Relaxed surfaces of La4N3O (Cmmm)

Miller indices refer to the conventional cell with roughly a = 7.5 Å, b = 10.5 Å, c = 3.7 Å. A slab's termination, or an adsorbate's site, needn't be the most stable one. Unless it was free, the lattice is the bulk crystal's, which may come from another functional.

A (010) slab (12 La, 9 N and 3 O atoms), relaxed in r2SCAN with the first 8 atoms held:
24
Lattice="3.7224 0 0 0 7.4457 0 0 0 28.7794" pbc="T T F"
La 1.861 0 13.093
N 0 1.861 13.082
La 1.861 3.723 13.072
N 0 5.584 13.082
N 1.861 0 15.708
La 0 1.829 15.708
O 1.861 3.723 15.708
La 0 5.616 15.708
La 1.861 0 7.832
La 1.861 3.723 7.87
N 0 1.827 8.019
N 0 5.619 8.019
O 1.861 0 10.278
N 1.861 3.723 10.308
La 0 1.887 10.441
La 0 5.559 10.441
La 1.861 0 18.336
La 1.861 3.723 18.342
N 0 1.859 18.552
N 0 5.586 18.552
O 1.861 0 20.837
N 1.861 3.723 20.793
La 0 1.908 20.887
La 0 5.538 20.887

A (201) slab (16 La, 12 N and 4 O atoms), relaxed in r2SCAN:
32
Lattice="7.436 0 0 0.0185 7.436 0 0 0 23.5823" pbc="T T F"
La 2.822 2.815 7.934
La 6.503 2.801 7.926
La 2.817 6.496 7.926
La 6.485 6.469 7.896
O 0.925 0.923 7.996
N 4.664 0.903 8.024
N 0.914 4.662 8.024
N 4.68 4.669 8.05
N 6.52 2.782 10.313
N 2.798 6.513 10.313
O 6.525 6.508 10.313
N 2.794 2.787 10.362
La 0.951 0.948 10.475
La 4.641 0.939 10.459
La 0.951 4.638 10.459
La 4.643 4.631 10.464
La 2.777 2.77 13.107
La 6.523 2.779 13.123
La 2.796 6.516 13.123
La 6.54 6.523 13.119
N 0.933 0.931 13.22
N 4.644 0.936 13.269
N 0.948 4.642 13.269
O 4.658 4.646 13.27
N 6.502 6.486 15.532
La 0.906 0.903 15.648
O 2.803 2.796 15.587
N 6.5 2.816 15.558
N 2.832 6.493 15.558
La 4.661 0.917 15.657
La 0.929 4.658 15.657
La 4.697 4.685 15.687
